Relaxed point defects in Cd2Sn2SbAs3 (C2)

Each is one defect in a periodic cell, named by the atoms that it adds and removes. Nearby atoms may have rearranged, and its site needn't be the most stable one. Unless it was free, the lattice is the bulk crystal's, which may come from another functional.

One interstitial Br atom (As18BrCd12Sb6Sn12, charge -1), relaxed in r2SCAN+rVV10:
49
Lattice="4.023 -9.3036 5.574 4.023 9.3036 5.574 -5.5958 0 11.1533" pbc="T T T"
As 1.263 -1.718 4.193
As 1.255 4.591 4.238
Cd -0.72 -0.077 4.85
Sb 3.868 -4.738 5.5
Sb 3.984 1.479 5.527
Sb 4.042 7.767 5.614
Cd 1.839 3.081 6.304
Cd 1.816 -3.129 6.353
As -0.094 1.408 6.961
Sn 4.639 -0.07 7.735
Sn 4.7 6.062 7.713
Sn 4.644 -6.359 7.751
As 2.622 -1.623 8.348
As 2.662 4.578 8.317
As 2.577 -7.867 8.396
Sn 0.605 6.058 8.904
Sn 0.531 -6.393 9.001
Sn 0.584 -0.14 8.97
As -1.351 4.529 9.612
As -1.462 -1.561 9.734
As 5.32 1.49 9.717
Cd 3.318 -3.083 10.436
Cd 3.473 3.241 10.412
Cd -3.418 0.081 10.491
Sb 1.178 -4.729 11.121
Sb 1.42 1.458 11.093
Sb 1.154 7.634 11.161
Cd -0.974 -3.122 11.819
Cd 5.874 0.047 11.867
Cd -0.631 3.02 11.942
Br -2.816 4.544 12.375
As 3.931 -1.608 12.553
As 3.894 4.564 12.647
As -2.839 1.39 12.703
Sn 1.936 -6.35 13.25
Sn 1.901 -0.149 13.32
Sn 1.914 6.097 13.377
As -0.193 -1.617 13.846
As -0.135 -7.796 13.961
As -0.081 4.642 14.071
Sn -2.272 -6.369 14.517
Sn -2.299 -0.262 14.606
Sn -2.27 6.109 14.624
As 2.552 1.41 15.328
Cd 0.549 -3.068 15.859
Cd 0.599 3.054 16.006
Cd 3.069 0.012 17.538
As 1.106 4.544 18.126
As 1.046 -1.535 18.175

One interstitial Br atom (As18BrCd12Sb6Sn12, charge +1), loosely relaxed in r2SCAN+rVV10:
49
Lattice="4.023 -9.3036 5.574 4.023 9.3036 5.574 -5.5958 0 11.1533" pbc="T T T"
Br 0.009 -0.198 0.552
As 1.282 -1.616 4.043
Cd -0.658 0.015 4.833
Sb 3.982 -4.709 5.58
Sb 3.997 1.531 5.587
Cd 1.82 -3.05 6.211
Cd 1.841 3.135 6.273
As -0.1 1.488 6.977
Sn 4.599 -6.35 7.729
Sn 4.663 -0.114 7.723
Sn 4.726 5.884 7.761
As 2.63 -1.614 8.276
As 2.55 4.586 8.343
As 2.491 -7.74 8.446
Sn 0.645 -0.089 8.949
Sn 0.537 6.099 9.004
Sn 0.491 -6.217 9.064
As 5.198 -4.739 9.717
As 5.273 1.521 9.681
As -1.485 4.589 9.703
As -1.336 -1.584 9.769
Cd 3.272 -3.051 10.359
Cd 3.372 3.22 10.438
Cd -2.923 0.394 10.491
Sb 1.276 1.517 11.148
Sb 1.164 -4.627 11.225
Sb 1.219 7.721 11.159
Cd -0.787 3.232 11.856
Cd -1.009 -3.086 11.981
Cd 5.371 0.308 11.99
As 3.818 -1.676 12.571
As 3.901 4.646 12.612
As -2.759 1.697 12.751
Sn 1.887 -6.337 13.293
Sn 1.836 -0.121 13.328
Sn 1.887 6.145 13.351
As -0.097 -7.899 13.973
As -0.212 -1.591 13.978
As -0.143 4.615 14.009
Sn -2.436 5.96 14.404
Sn -2.251 -0.106 14.591
Sn -2.159 -6.468 14.659
As 2.552 1.473 15.303
Cd 0.547 -3.112 15.993
Cd 0.607 3.073 16.045
Sb -0.616 6.865 16.265
Cd 3.104 0.018 17.457
As 1.093 -1.59 18.108
As 1.199 4.416 18.272

One interstitial Br atom (As18BrCd12Sb6Sn12, atomic moments summing to 0.6 μB), relaxed in r2SCAN+rVV10:
49
Lattice="4.023 -9.3036 5.574 4.023 9.3036 5.574 -5.5958 0 11.1533" pbc="T T T"
As 1.411 -1.64 4.131
As 2.266 3.647 4.111
Cd -0.583 -0.02 4.749
Sb 3.922 7.625 5.519
Cd 1.975 -3.036 6.341
Cd 1.695 3.125 6.628
As 0.043 -4.739 6.928
As -0.302 1.514 6.938
Sn 4.871 -6.592 7.613
Sn 4.661 -0.086 7.614
Sn 4.665 6.101 7.726
As 2.685 -7.871 8.275
As 2.453 -1.379 8.334
As 2.611 4.67 8.471
Sn 0.655 -6.345 8.909
Br 4.473 -3.611 8.909
Sn 0.391 0.023 8.953
Sn 0.512 6.113 9.026
As 5.331 1.496 9.621
As -1.476 -1.664 9.652
As -1.496 4.591 9.732
Cd -3.559 -0.166 10.192
Cd 3.4 3.082 10.425
Cd 2.711 -2.658 10.672
Sb 1 -4.725 11.143
Sb 1.206 1.538 11.148
Sb 1.269 7.752 11.144
Cd 5.854 0.045 11.754
Cd -1.069 -3.005 11.906
Cd -0.97 3.088 11.875
As -2.808 1.219 12.308
As 3.905 -1.525 12.651
Sn 2.046 6.048 13.205
Sn 1.778 -6.256 13.317
Sn 1.853 -0.066 13.339
As 0.045 4.559 13.822
As -0.241 -7.783 13.891
As -0.123 -1.65 13.959
Sn -2.191 -0.149 14.454
Sn -2.06 5.921 14.506
Sn -2.251 -6.283 14.576
As 2.628 1.505 15.284
Cd 0.674 3.143 15.946
Cd 0.601 -3.061 16.069
Sb -1.641 1.65 16.532
Sb -1.511 -4.741 16.78
Cd 3.09 0.005 17.424
As 1.058 4.587 18.147
As 1.174 -1.622 18.201
